Relaxed structures from a DFT study of these cases:
- a 2-atom Pd cluster on hydroxylated α-Al2O3(0001), with 15.3 bridging OH per nm²
- a single Pd adatom on hydroxylated α-Al2O3(0001), with 15.3 bridging OH per nm²
- a 3-atom Pd cluster on hydroxylated α-Al2O3(0001), with 15.3 bridging OH per nm²
- a 4-atom Pd cluster on hydroxylated α-Al2O3(0001), with 15.3 bridging OH per nm²
- a 5-atom Pd cluster on hydroxylated α-Al2O3(0001), with 15.3 bridging OH per nm²
- a 6-atom Pd cluster on hydroxylated α-Al2O3(0001), with 15.3 bridging OH per nm²

They can include metastable forms and reference structures, such as a clean host or a free molecule. Learned potentials proposed many of the starting structures, and made any amorphous part.

A slab (Al49H21O84Pd3), relaxed in r2SCAN+rVV10 with the first 35 atoms held:
157
Lattice="12.5758 0 0 -6.2879 10.891 0 0 0 26" pbc="T T F"
Al 0.001 0 2
Al 8.085 1.556 2
Al 3.594 3.112 2
Al -0.897 4.668 2
Al 7.187 6.224 2
Al 2.696 7.78 2
Al -1.796 9.336 2
O 11.002 0.59 2.137
O 1.299 1.069 2.137
O 3.871 1.453 2.137
O 6.511 2.146 2.137
O 9.383 2.625 2.137
O -0.621 3.009 2.137
O 2.019 3.702 2.137
O 4.892 4.181 2.137
O 7.464 4.565 2.137
O -2.472 5.258 2.137
O 0.401 5.737 2.137
O 2.972 6.121 2.137
O 5.612 6.814 2.137
O -4.091 7.293 2.137
O -1.519 7.677 2.137
O 1.121 8.369 2.137
O 3.994 8.848 2.137
O 6.565 9.233 2.137
O -3.37 9.925 2.137
O -0.498 10.404 2.137
O 2.074 10.788 2.137
Al 5.39 1.038 3.002
Al 0.899 2.594 3.002
Al 8.984 4.149 3.002
Al 4.492 5.705 3.002
Al 0.001 7.261 3.002
Al -4.49 8.817 3.002
Al 3.594 10.373 3.002
Al 2.695 0.52 3.28
Al 10.779 2.074 3.283
Al 6.289 3.631 3.283
Al 1.798 5.187 3.281
Al -2.695 6.741 3.279
Al 5.39 8.299 3.281
Al 0.901 9.855 3.279
O 4.277 0.069 4.274
O 6.789 0.559 4.279
O 9.598 0.934 4.28
O -0.216 1.624 4.283
O 2.299 2.114 4.282
O 5.105 2.487 4.284
O 7.869 3.176 4.282
O 10.382 3.672 4.284
O 0.616 4.045 4.284
O 3.377 4.73 4.282
O 5.89 5.224 4.278
O 8.701 5.598 4.279
O -1.113 6.285 4.28
O 1.398 6.779 4.278
O 4.207 7.154 4.277
O 6.967 7.846 4.275
O -3.094 8.341 4.273
O -0.282 8.713 4.273
O 2.48 9.401 4.278
O 4.992 9.896 4.278
O -4.777 10.27 4.278
Al 7.184 6.223 5.149
Al -1.795 9.338 5.132
Al -0.001 -0.001 5.153
Al 8.087 1.555 5.157
Al 3.594 3.11 5.157
Al -0.896 4.666 5.156
Al 2.698 7.778 5.15
Al 5.391 1.038 5.613
Al 0.895 2.595 5.615
Al 8.979 4.148 5.616
Al 4.488 5.701 5.614
Al 0.003 7.261 5.604
Al -4.496 8.822 5.608
Al 3.592 10.372 5.613
O 8.284 7.178 6.436
O -1.531 7.888 6.435
O -3.177 9.838 6.449
O 8.361 0.122 6.464
O 11.185 0.479 6.47
O 1.11 0.965 6.47
O 3.874 1.661 6.484
O 6.696 2.031 6.472
O 9.198 2.521 6.472
O -0.624 3.237 6.472
O 2.205 3.583 6.475
O 4.706 4.068 6.47
O 7.464 4.785 6.469
O -2.286 5.15 6.486
O 0.208 5.637 6.483
O 2.97 6.339 6.465
O 5.792 6.695 6.465
O 1.313 8.257 6.451
O 3.812 8.741 6.462
O 6.565 9.458 6.463
O -0.687 10.297 6.463
Al 2.684 0.515 7.388
Al 10.777 2.074 7.396
Al 6.293 3.625 7.398
Al 1.805 5.182 7.398
Al -2.722 6.747 7.364
Al 5.392 8.293 7.389
Al 0.91 9.849 7.388
Al 12.55 0.019 7.728
Al 8.06 1.57 7.735
Al 3.581 3.127 7.732
Al -0.919 4.686 7.734
Al 7.162 6.237 7.723
Al 2.679 7.799 7.72
Al -1.804 9.326 7.681
H -0.508 6.849 8.54
O -3.022 8.242 8.467
O -0.258 8.849 8.5
O 6.921 0.435 8.601
O 9.605 1.103 8.57
O -0.426 1.543 8.629
O 2.461 1.982 8.61
O 5.117 2.649 8.579
O 7.661 3.092 8.634
O -2.043 3.57 8.625
O 0.621 4.214 8.579
O 3.168 4.646 8.633
O 6.042 5.107 8.612
O 8.715 5.787 8.578
O 1.54 6.672 8.595
O 4.215 7.319 8.567
O 6.763 7.764 8.613
H 7.52 8.374 8.617
O 2.276 9.318 8.618
O 5.143 9.776 8.611
O -4.762 10.442 8.566
H 4.878 0.535 8.695
H 0.326 2.158 8.653
H 8.415 3.705 8.671
H 3.915 5.267 8.668
O -1.282 6.259 8.66
H 3.028 9.932 8.655
O -2.179 10.82 8.712
H -2.889 8.105 9.432
H 5.522 9.493 9.447
H 7.236 0.138 9.459
H 9.769 1.321 9.487
H 2.801 1.73 9.471
H 5.289 2.908 9.485
H -1.667 3.274 9.457
H 0.808 4.446 9.488
H 6.424 4.841 9.451
H 8.867 6.092 9.479
H 1.865 6.439 9.468
H 4.377 7.567 9.477
H -0.146 8.941 9.456
H -4.604 10.63 9.493
Pd -1.551 7.184 10.763
Pd -2.027 9.75 10.78
Pd -1.849 8.447 12.835

A slab (Al49H21O84Pd3, net moment 2 μB), relaxed in PBEsol with the first 35 atoms held:
157
Lattice="12.5758 0 0 -6.2879 10.891 0 0 0 26" pbc="T T F"
Al 0.001 0 2
Al 8.085 1.556 2
Al 3.594 3.112 2
Al -0.897 4.668 2
Al 7.187 6.224 2
Al 2.696 7.78 2
Al -1.796 9.336 2
O 11.002 0.59 2.137
O 1.299 1.069 2.137
O 3.871 1.453 2.137
O 6.511 2.146 2.137
O 9.383 2.625 2.137
O -0.621 3.009 2.137
O 2.019 3.702 2.137
O 4.892 4.181 2.137
O 7.464 4.565 2.137
O -2.472 5.258 2.137
O 0.401 5.737 2.137
O 2.972 6.121 2.137
O 5.612 6.814 2.137
O -4.091 7.293 2.137
O -1.519 7.677 2.137
O 1.121 8.369 2.137
O 3.994 8.848 2.137
O 6.565 9.233 2.137
O -3.37 9.925 2.137
O -0.498 10.404 2.137
O 2.074 10.788 2.137
Al 5.39 1.038 3.002
Al 0.899 2.594 3.002
Al 8.984 4.149 3.002
Al 4.492 5.705 3.002
Al 0.001 7.261 3.002
Al -4.49 8.817 3.002
Al 3.594 10.373 3.002
Al 2.695 0.519 3.294
Al 10.781 2.075 3.293
Al 6.289 3.629 3.292
Al 1.796 5.186 3.294
Al -2.692 6.743 3.292
Al 5.389 8.301 3.29
Al 0.897 9.854 3.293
O 4.276 0.07 4.289
O 6.787 0.558 4.287
O 9.599 0.934 4.289
O -0.217 1.623 4.291
O 2.296 2.113 4.29
O 5.109 2.492 4.291
O 7.867 3.179 4.291
O 10.381 3.668 4.288
O 0.619 4.044 4.289
O 3.377 4.736 4.296
O 5.888 5.226 4.288
O 8.702 5.595 4.283
O -1.116 6.29 4.292
O 1.398 6.779 4.288
O 4.21 7.157 4.292
O 6.964 7.846 4.284
O -3.094 8.336 4.284
O -0.283 8.711 4.29
O 2.476 9.404 4.289
O 4.988 9.894 4.286
O -4.774 10.267 4.285
Al 7.191 6.226 5.14
Al 8.083 1.554 5.165
Al 3.593 3.108 5.171
Al -0.894 4.666 5.169
Al 2.69 7.779 5.16
Al -1.798 9.336 5.17
Al -6.286 10.89 5.166
Al 5.383 1.033 5.626
Al 0.897 2.592 5.63
Al 8.989 4.145 5.622
Al 4.485 5.705 5.624
Al -0.011 7.262 5.629
Al -4.487 8.82 5.62
Al 3.587 10.382 5.621
O 8.356 0.121 6.482
O 11.186 0.476 6.489
O 1.113 0.958 6.489
O 3.871 1.683 6.488
O 6.692 2.03 6.489
O 9.195 2.516 6.485
O -0.622 3.235 6.481
O 2.206 3.592 6.492
O 4.709 4.083 6.496
O 7.452 4.775 6.474
O -2.292 5.145 6.49
O 0.217 5.631 6.484
O 2.978 6.349 6.495
O 5.786 6.696 6.506
O 8.299 7.17 6.456
O -1.53 7.902 6.489
O 1.305 8.255 6.485
O 3.802 8.748 6.481
O 6.556 9.45 6.464
O -3.182 9.824 6.471
O -0.683 10.297 6.485
Al 2.7 0.516 7.428
Al 10.784 2.075 7.412
Al 6.282 3.614 7.399
Al 1.795 5.185 7.419
Al -2.686 6.741 7.441
Al 5.375 8.319 7.376
Al 0.894 9.851 7.414
Al 7.197 6.201 7.692
Al 2.667 7.797 7.742
Al 12.558 0.028 7.76
Al 8.062 1.573 7.753
Al 3.567 3.13 7.763
Al -0.922 4.694 7.755
Al -1.823 9.353 7.76
O 6.927 0.442 8.643
O 9.606 1.078 8.596
O 2.433 1.997 8.638
O 5.124 2.671 8.605
O 10.514 3.553 8.635
O 0.622 4.2 8.601
O 8.711 5.765 8.606
O 6.842 7.798 8.553
O -3.009 8.243 8.582
H 7.622 8.426 8.568
O -0.273 8.857 8.59
O -4.762 10.415 8.571
H 4.851 0.606 8.681
O -0.425 1.555 8.66
H 0.346 2.172 8.682
O 7.671 3.119 8.652
H 8.458 3.719 8.662
O 3.172 4.659 8.673
O 6.089 5.146 8.732
H 3.935 5.277 8.722
O -1.318 6.218 8.655
O 1.556 6.664 8.653
H -0.578 6.869 8.691
O 4.227 7.371 8.669
O 2.282 9.331 8.654
O 5.163 9.768 8.656
H 3.028 9.979 8.656
O -2.209 10.884 8.66
H 6.651 4.698 9.397
H 7.344 0.129 9.463
H 9.787 1.347 9.507
H 2.794 1.659 9.473
H 5.273 2.967 9.514
H -1.645 3.252 9.459
H 0.781 4.497 9.508
H 8.781 6.126 9.519
H 2.002 6.353 9.458
H 4.209 7.942 9.461
H -0.124 9.104 9.513
H 5.6 9.515 9.505
H -4.632 10.377 9.54
H -2.997 8.078 9.558
Pd 6.374 7.177 10.493
Pd -3.956 7.432 11.611
Pd 6.993 9.31 11.677

A slab (Al49H21O84Pd3, net moment 2 μB), relaxed in rev-vdW-DF2 with the first 35 atoms held:
157
Lattice="12.5758 0 0 -6.2879 10.891 0 0 0 26" pbc="T T F"
Al 0.001 0 2
Al 8.085 1.556 2
Al 3.594 3.112 2
Al -0.897 4.668 2
Al 7.187 6.224 2
Al 2.696 7.78 2
Al -1.796 9.336 2
O 11.002 0.59 2.137
O 1.299 1.069 2.137
O 3.871 1.453 2.137
O 6.511 2.146 2.137
O 9.383 2.625 2.137
O -0.621 3.009 2.137
O 2.019 3.702 2.137
O 4.892 4.181 2.137
O 7.464 4.565 2.137
O -2.472 5.258 2.137
O 0.401 5.737 2.137
O 2.972 6.121 2.137
O 5.612 6.814 2.137
O -4.091 7.293 2.137
O -1.519 7.677 2.137
O 1.121 8.369 2.137
O 3.994 8.848 2.137
O 6.565 9.233 2.137
O -3.37 9.925 2.137
O -0.498 10.404 2.137
O 2.074 10.788 2.137
Al 5.39 1.038 3.002
Al 0.899 2.594 3.002
Al 8.984 4.149 3.002
Al 4.492 5.705 3.002
Al 0.001 7.261 3.002
Al -4.49 8.817 3.002
Al 3.594 10.373 3.002
Al 2.696 0.519 3.302
Al 10.781 2.075 3.301
Al 6.289 3.629 3.301
Al 1.797 5.186 3.303
Al -2.692 6.743 3.3
Al 5.389 8.3 3.299
Al 0.897 9.854 3.301
O 4.275 0.067 4.298
O 6.789 0.558 4.297
O 9.599 0.934 4.299
O -0.218 1.622 4.3
O 2.298 2.113 4.299
O 5.109 2.492 4.3
O 7.867 3.178 4.301
O 10.383 3.669 4.298
O 0.618 4.045 4.299
O 3.377 4.734 4.304
O 5.89 5.227 4.3
O 8.702 5.599 4.295
O -1.115 6.289 4.3
O 1.401 6.779 4.298
O 4.211 7.158 4.303
O 6.965 7.845 4.297
O -3.093 8.335 4.295
O -0.282 8.712 4.299
O 2.476 9.402 4.299
O 4.992 9.893 4.297
O -4.776 10.267 4.297
Al 0.001 0 5.18
Al 8.084 1.554 5.181
Al 3.595 3.108 5.185
Al -0.894 4.666 5.183
Al 7.192 6.224 5.161
Al 2.692 7.779 5.176
Al -1.796 9.335 5.182
Al 5.386 1.034 5.643
Al 0.898 2.592 5.645
Al 8.988 4.145 5.64
Al 4.487 5.704 5.643
Al -0.007 7.261 5.645
Al -4.488 8.819 5.635
Al 3.588 10.38 5.638
O 8.357 0.118 6.504
O 11.188 0.477 6.508
O 1.114 0.957 6.506
O 3.87 1.679 6.506
O 6.693 2.034 6.508
O 9.199 2.516 6.506
O -0.623 3.232 6.503
O 2.205 3.593 6.511
O 4.71 4.08 6.514
O 7.456 4.778 6.495
O -2.289 5.147 6.508
O 0.22 5.631 6.506
O 2.975 6.346 6.512
O 5.791 6.703 6.53
O 8.297 7.177 6.492
O -1.526 7.898 6.505
O 1.305 8.257 6.507
O 3.804 8.748 6.502
O 6.558 9.442 6.5
O -3.182 9.823 6.489
O -0.68 10.296 6.505
Al 2.702 0.515 7.447
Al 10.785 2.074 7.439
Al 6.285 3.618 7.435
Al 1.799 5.184 7.445
Al 5.37 8.312 7.413
Al 0.897 9.85 7.443
Al -2.685 6.74 7.458
Al 7.188 6.202 7.734
Al -0.013 0.027 7.782
Al 8.064 1.573 7.78
Al 3.569 3.129 7.788
Al -0.919 4.692 7.782
Al 2.669 7.796 7.77
Al -1.819 9.353 7.78
O 9.608 1.079 8.626
O 5.12 2.656 8.634
O 0.624 4.2 8.631
O 8.712 5.756 8.631
O 6.85 7.793 8.648
O -2.997 8.241 8.615
H 7.629 8.415 8.587
O -0.276 8.859 8.625
O -4.757 10.413 8.604
O 6.925 0.445 8.669
H 4.842 0.606 8.723
O -0.42 1.549 8.69
O 2.428 1.999 8.664
H 0.347 2.165 8.724
O 7.671 3.108 8.687
O 10.514 3.557 8.663
H 8.445 3.718 8.712
O 3.176 4.657 8.699
O 6.06 5.132 8.712
O -1.319 6.213 8.692
O 1.547 6.668 8.677
H -0.579 6.858 8.739
O 4.228 7.346 8.666
O 2.283 9.325 8.688
O 5.15 9.775 8.676
H 3.031 9.965 8.704
O -2.211 10.88 8.688
H 3.94 5.274 8.751
H 7.301 0.161 9.518
H 9.785 1.325 9.544
H 2.765 1.692 9.52
H -1.685 3.282 9.514
H 0.785 4.464 9.547
H 6.532 4.77 9.482
H 8.837 6.069 9.549
H 1.948 6.381 9.513
H 4.248 7.784 9.533
H 5.535 9.557 9.546
H 5.273 2.92 9.552
H -2.899 8.08 9.582
H -0.137 9.091 9.554
H -4.581 10.445 9.563
Pd 6.711 7.481 10.739
Pd -3.529 7.437 11.765
Pd -4.978 9.489 11.974

A slab (Al49H21O84Pd3), relaxed in PBEsol with the first 35 atoms held:
157
Lattice="12.5758 0 0 -6.2879 10.891 0 0 0 26" pbc="T T F"
Al 0.001 0 2
Al 8.085 1.556 2
Al 3.594 3.112 2
Al -0.897 4.668 2
Al 7.187 6.224 2
Al 2.696 7.78 2
Al -1.796 9.336 2
O 11.002 0.59 2.137
O 1.299 1.069 2.137
O 3.871 1.453 2.137
O 6.511 2.146 2.137
O 9.383 2.625 2.137
O -0.621 3.009 2.137
O 2.019 3.702 2.137
O 4.892 4.181 2.137
O 7.464 4.565 2.137
O -2.472 5.258 2.137
O 0.401 5.737 2.137
O 2.972 6.121 2.137
O 5.612 6.814 2.137
O -4.091 7.293 2.137
O -1.519 7.677 2.137
O 1.121 8.369 2.137
O 3.994 8.848 2.137
O 6.565 9.233 2.137
O -3.37 9.925 2.137
O -0.498 10.404 2.137
O 2.074 10.788 2.137
Al 5.39 1.038 3.002
Al 0.899 2.594 3.002
Al 8.984 4.149 3.002
Al 4.492 5.705 3.002
Al 0.001 7.261 3.002
Al -4.49 8.817 3.002
Al 3.594 10.373 3.002
Al 2.695 0.519 3.293
Al 10.78 2.075 3.292
Al 6.288 3.632 3.291
Al 1.796 5.187 3.291
Al -2.695 6.743 3.296
Al 5.391 8.298 3.294
Al 0.899 9.853 3.291
O 4.272 0.066 4.289
O 6.784 0.557 4.284
O 9.601 0.935 4.289
O -0.219 1.623 4.291
O 2.291 2.113 4.283
O 5.107 2.488 4.284
O 7.87 3.181 4.288
O 10.377 3.668 4.292
O 0.611 4.045 4.287
O 3.371 4.737 4.282
O 5.892 5.226 4.288
O 8.699 5.601 4.295
O -1.12 6.291 4.292
O 1.395 6.779 4.286
O 4.211 7.156 4.287
O 6.97 7.848 4.294
O -3.094 8.34 4.296
O -0.283 8.711 4.287
O 2.479 9.402 4.287
O 4.992 9.893 4.288
O -4.769 10.268 4.294
Al 8.084 1.554 5.153
Al 3.588 3.112 5.154
Al -0.901 4.667 5.169
Al 7.185 6.225 5.172
Al 2.694 7.778 5.164
Al -1.791 9.337 5.166
Al -6.286 10.889 5.167
Al 5.386 1.042 5.619
Al 0.886 2.596 5.622
Al 8.979 4.149 5.628
Al 4.484 5.712 5.619
Al -0.006 7.259 5.623
Al -4.49 8.817 5.632
Al 3.593 10.369 5.625
O 8.355 0.117 6.465
O 11.187 0.476 6.488
O 1.108 0.968 6.487
O 3.853 1.667 6.466
O 6.706 2.054 6.468
O 9.191 2.523 6.504
O -0.632 3.232 6.485
O 2.191 3.592 6.477
O 4.688 4.076 6.456
O 7.462 4.775 6.502
O -2.294 5.144 6.495
O 0.205 5.629 6.484
O 2.966 6.347 6.475
O 5.8 6.698 6.489
O 8.3 7.183 6.495
O -1.526 7.9 6.486
O 1.303 8.252 6.48
O 3.813 8.739 6.48
O 6.57 9.457 6.49
O -3.185 9.821 6.518
O -0.691 10.295 6.479
Al 2.682 0.533 7.41
Al 10.785 2.069 7.423
Al 6.255 3.634 7.388
Al 1.788 5.193 7.406
Al -2.695 6.738 7.42
Al 5.394 8.294 7.417
Al 0.906 9.833 7.414
Al 8.077 1.55 7.722
Al 3.545 3.147 7.734
Al 2.676 7.8 7.749
Al 12.556 0.017 7.754
Al -0.93 4.684 7.759
Al 7.164 6.234 7.768
Al -1.808 9.341 7.753
H 4.923 0.65 8.44
O 6.898 0.442 8.534
O 5.099 2.66 8.51
O 9.61 1.065 8.582
O 0.619 4.192 8.594
O 3.159 4.671 8.642
O 6.015 5.095 8.613
O 8.708 5.745 8.614
O 1.531 6.667 8.632
O 4.218 7.306 8.597
O -0.272 8.861 8.607
O 2.269 9.321 8.644
O -4.748 10.443 8.62
O 4.171 0.04 8.683
O -0.413 1.549 8.662
O 2.453 1.995 8.652
H 0.345 2.181 8.673
O 10.515 3.544 8.657
H 3.929 5.288 8.66
O -1.319 6.217 8.663
H -0.548 6.835 8.679
O 6.769 7.765 8.67
O -2.941 8.228 8.666
H 7.539 8.382 8.695
O 5.149 9.77 8.651
H 3.007 9.972 8.684
O 7.656 3.043 8.756
H 8.419 3.68 8.789
H 6.984 0.345 9.512
H 9.74 1.276 9.517
H 2.912 1.754 9.482
H 5.261 2.706 9.489
H -1.624 3.222 9.464
H 0.805 4.458 9.505
H 6.252 4.787 9.505
H 8.861 6.049 9.52
H 1.948 6.362 9.454
H 4.371 7.598 9.506
H -2.486 7.896 9.46
H -0.09 9.174 9.509
H 5.582 9.454 9.461
H -4.65 10.814 9.509
Pd 4.958 0.693 10.771
Pd 6.916 2.369 10.769
Pd 5.955 1.524 12.832

A slab (Al49H21O84Pd3), relaxed in rev-vdW-DF2 with the first 35 atoms held:
157
Lattice="12.5758 0 0 -6.2879 10.891 0 0 0 26" pbc="T T F"
Al 0.001 0 2
Al 8.085 1.556 2
Al 3.594 3.112 2
Al -0.897 4.668 2
Al 7.187 6.224 2
Al 2.696 7.78 2
Al -1.796 9.336 2
O 11.002 0.59 2.137
O 1.299 1.069 2.137
O 3.871 1.453 2.137
O 6.511 2.146 2.137
O 9.383 2.625 2.137
O -0.621 3.009 2.137
O 2.019 3.702 2.137
O 4.892 4.181 2.137
O 7.464 4.565 2.137
O -2.472 5.258 2.137
O 0.401 5.737 2.137
O 2.972 6.121 2.137
O 5.612 6.814 2.137
O -4.091 7.293 2.137
O -1.519 7.677 2.137
O 1.121 8.369 2.137
O 3.994 8.848 2.137
O 6.565 9.233 2.137
O -3.37 9.925 2.137
O -0.498 10.404 2.137
O 2.074 10.788 2.137
Al 5.39 1.038 3.002
Al 0.899 2.594 3.002
Al 8.984 4.149 3.002
Al 4.492 5.705 3.002
Al 0.001 7.261 3.002
Al -4.49 8.817 3.002
Al 3.594 10.373 3.002
Al 2.695 0.519 3.301
Al 10.781 2.075 3.3
Al 6.289 3.632 3.3
Al 1.796 5.187 3.3
Al -2.694 6.743 3.304
Al 5.391 8.298 3.302
Al 0.899 9.853 3.299
O 4.273 0.064 4.299
O 6.787 0.557 4.294
O 9.602 0.936 4.296
O -0.218 1.621 4.301
O 2.295 2.113 4.293
O 5.107 2.489 4.295
O 7.869 3.179 4.299
O 10.38 3.668 4.301
O 0.612 4.045 4.297
O 3.373 4.735 4.292
O 5.894 5.225 4.298
O 8.7 5.601 4.304
O -1.119 6.29 4.302
O 1.398 6.779 4.296
O 4.21 7.157 4.297
O 6.97 7.846 4.304
O -3.092 8.338 4.305
O -0.282 8.712 4.298
O 2.479 9.4 4.297
O 4.995 9.892 4.298
O -4.769 10.269 4.304
Al 8.087 1.553 5.168
Al 3.59 3.112 5.169
Al -0.899 4.666 5.184
Al 7.186 6.224 5.186
Al 2.695 7.777 5.178
Al -1.791 9.336 5.181
Al -6.285 10.889 5.182
Al 5.388 1.04 5.634
Al 0.889 2.595 5.639
Al 8.981 4.149 5.644
Al 4.486 5.711 5.637
Al -0.004 7.258 5.64
Al -4.489 8.816 5.648
Al 3.597 10.368 5.64
O 8.36 0.115 6.484
O 11.189 0.477 6.508
O 1.113 0.966 6.508
O 3.856 1.666 6.489
O 6.705 2.048 6.494
O 9.196 2.522 6.521
O -0.629 3.229 6.506
O 2.194 3.593 6.498
O 4.695 4.076 6.48
O 7.463 4.774 6.522
O -2.292 5.145 6.514
O 0.21 5.629 6.505
O 2.967 6.344 6.498
O 5.801 6.699 6.508
O 8.303 7.184 6.516
O -1.523 7.899 6.508
O 1.305 8.254 6.499
O 3.815 8.739 6.503
O 6.57 9.454 6.511
O -3.184 9.82 6.533
O -0.685 10.296 6.499
Al 2.687 0.529 7.439
Al 10.788 2.069 7.449
Al 6.263 3.631 7.42
Al 1.792 5.19 7.436
Al -2.693 6.738 7.448
Al 5.396 8.293 7.444
Al 0.908 9.836 7.433
Al 8.078 1.552 7.749
Al 12.559 0.016 7.78
Al 3.551 3.143 7.759
Al -0.926 4.685 7.785
Al 7.166 6.234 7.793
Al 2.678 7.797 7.776
Al -1.806 9.345 7.779
H 4.909 0.653 8.503
O 6.913 0.439 8.582
O 9.61 1.072 8.614
O 5.102 2.654 8.55
O 0.621 4.193 8.624
O 6.017 5.098 8.645
O 8.709 5.747 8.643
O 4.22 7.306 8.627
O -0.269 8.863 8.633
O -4.748 10.438 8.648
O 4.16 0.034 8.707
O -0.412 1.544 8.693
O 2.444 2.001 8.673
H 0.346 2.171 8.717
O 10.512 3.55 8.681
O 3.165 4.663 8.675
H 3.929 5.282 8.705
O -1.317 6.215 8.693
O 1.529 6.671 8.66
H -0.55 6.832 8.72
O 6.77 7.763 8.699
O -2.945 8.236 8.691
H 7.535 8.381 8.737
O 2.276 9.32 8.676
O 5.14 9.777 8.674
H 3.023 9.956 8.72
O 7.661 3.05 8.769
H 8.421 3.685 8.806
H 7.097 0.273 9.529
H 2.852 1.78 9.531
H 5.247 2.747 9.523
H -1.672 3.259 9.52
H 0.804 4.431 9.543
H 6.248 4.824 9.549
H 1.903 6.395 9.511
H 4.376 7.563 9.546
H -2.536 7.933 9.518
H -0.091 9.141 9.546
H 5.523 9.493 9.518
H 9.749 1.264 9.553
H 8.864 6.017 9.559
H -4.642 10.768 9.552
Pd 4.96 0.684 10.883
Pd 6.942 2.389 10.851
Pd 5.984 1.55 12.953

A slab (Al49H21O84Pd4, net moment 2 μB), relaxed in r2SCAN+rVV10 with the first 35 atoms held:
158
Lattice="12.5758 0 0 -6.2879 10.891 0 0 0 26" pbc="T T F"
Al 0.001 0 2
Al 8.085 1.556 2
Al 3.594 3.112 2
Al -0.897 4.668 2
Al 7.187 6.224 2
Al 2.696 7.78 2
Al -1.796 9.336 2
O 11.002 0.59 2.137
O 1.299 1.069 2.137
O 3.871 1.453 2.137
O 6.511 2.146 2.137
O 9.383 2.625 2.137
O -0.621 3.009 2.137
O 2.019 3.702 2.137
O 4.892 4.181 2.137
O 7.464 4.565 2.137
O -2.472 5.258 2.137
O 0.401 5.737 2.137
O 2.972 6.121 2.137
O 5.612 6.814 2.137
O -4.091 7.293 2.137
O -1.519 7.677 2.137
O 1.121 8.369 2.137
O 3.994 8.848 2.137
O 6.565 9.233 2.137
O -3.37 9.925 2.137
O -0.498 10.404 2.137
O 2.074 10.788 2.137
Al 5.39 1.038 3.002
Al 0.899 2.594 3.002
Al 8.984 4.149 3.002
Al 4.492 5.705 3.002
Al 0.001 7.261 3.002
Al -4.49 8.817 3.002
Al 3.594 10.373 3.002
Al 2.694 0.52 3.28
Al 10.78 2.075 3.285
Al 6.29 3.631 3.283
Al 1.797 5.186 3.283
Al -2.694 6.742 3.281
Al 5.391 8.299 3.283
Al 0.901 9.855 3.278
O 4.269 0.07 4.267
O 6.792 0.562 4.274
O 9.599 0.933 4.283
O -0.216 1.622 4.285
O 2.297 2.114 4.283
O 5.104 2.488 4.283
O 7.87 3.178 4.284
O 10.383 3.671 4.287
O 0.616 4.043 4.284
O 3.377 4.732 4.284
O 5.891 5.225 4.281
O 8.702 5.6 4.284
O -1.113 6.282 4.276
O 1.399 6.778 4.277
O 4.209 7.157 4.284
O 6.968 7.845 4.282
O -3.099 8.343 4.271
O -0.281 8.71 4.268
O 2.485 9.401 4.277
O 4.993 9.893 4.284
O -4.778 10.269 4.282
Al 2.696 7.777 5.147
Al -1.796 9.337 5.123
Al 0.001 0 5.157
Al 8.087 1.556 5.156
Al 3.591 3.112 5.157
Al -0.894 4.667 5.156
Al 7.188 6.222 5.155
Al 5.386 1.048 5.603
Al 0.895 2.592 5.618
Al 8.984 4.146 5.621
Al 4.491 5.703 5.62
Al 0 7.26 5.605
Al -4.5 8.82 5.613
Al 3.597 10.37 5.615
O -1.553 7.881 6.411
O 1.332 8.267 6.431
O -0.705 10.304 6.419
O 8.364 0.109 6.469
O 11.187 0.476 6.475
O 1.11 0.964 6.476
O 3.872 1.664 6.48
O 6.7 2.032 6.463
O 9.198 2.514 6.476
O -0.624 3.231 6.475
O 2.206 3.582 6.475
O 4.709 4.068 6.469
O 7.468 4.787 6.472
O -2.286 5.147 6.49
O 0.211 5.63 6.473
O 2.97 6.339 6.469
O 5.798 6.698 6.473
O 8.294 7.188 6.463
O 3.808 8.748 6.489
O 6.563 9.456 6.472
O -3.192 9.829 6.466
Al 0.879 9.853 7.336
Al 2.689 0.518 7.399
Al 10.776 2.068 7.402
Al 6.297 3.624 7.396
Al 1.805 5.174 7.408
Al -2.707 6.747 7.385
Al 5.398 8.293 7.404
Al 12.553 0.017 7.734
Al 8.057 1.559 7.742
Al 3.584 3.129 7.733
Al -0.915 4.676 7.733
Al 7.17 6.238 7.731
Al 2.685 7.788 7.718
Al -1.826 9.338 7.669
O -0.261 8.821 8.364
H -0.503 6.846 8.47
O 6.905 0.418 8.555
H 4.878 0.572 8.629
O 9.6 1.086 8.578
O -0.425 1.54 8.635
O 2.468 1.982 8.618
O 5.122 2.647 8.573
O 7.661 3.084 8.636
O -2.045 3.561 8.626
O 0.623 4.207 8.583
O 3.166 4.64 8.632
O 6.048 5.105 8.615
O 8.722 5.784 8.588
O -1.258 6.247 8.649
O 1.527 6.676 8.553
O 4.219 7.315 8.57
O 6.77 7.761 8.632
O -2.95 8.231 8.573
O 5.144 9.775 8.624
O -4.758 10.438 8.578
H 0.322 2.161 8.659
H 8.42 3.691 8.675
H 3.898 5.276 8.68
H 7.527 8.371 8.654
O 2.256 9.284 8.711
H 2.994 9.923 8.738
O -2.158 10.836 8.695
H -0.142 8.889 9.346
H 7.051 0.124 9.468
H 9.751 1.311 9.496
H 2.827 1.734 9.472
H 5.299 2.883 9.484
H -1.674 3.274 9.464
H 0.818 4.447 9.489
H 6.424 4.83 9.454
H 8.856 6.104 9.483
H 1.597 6.596 9.51
H 4.377 7.511 9.493
H -2.588 8.069 9.466
H 5.52 9.494 9.462
H -4.61 10.67 9.495
Pd -0.884 7.241 10.809
Pd 1.223 9.015 10.818
Pd -1.359 9.888 10.842
Pd -0.312 8.685 12.787
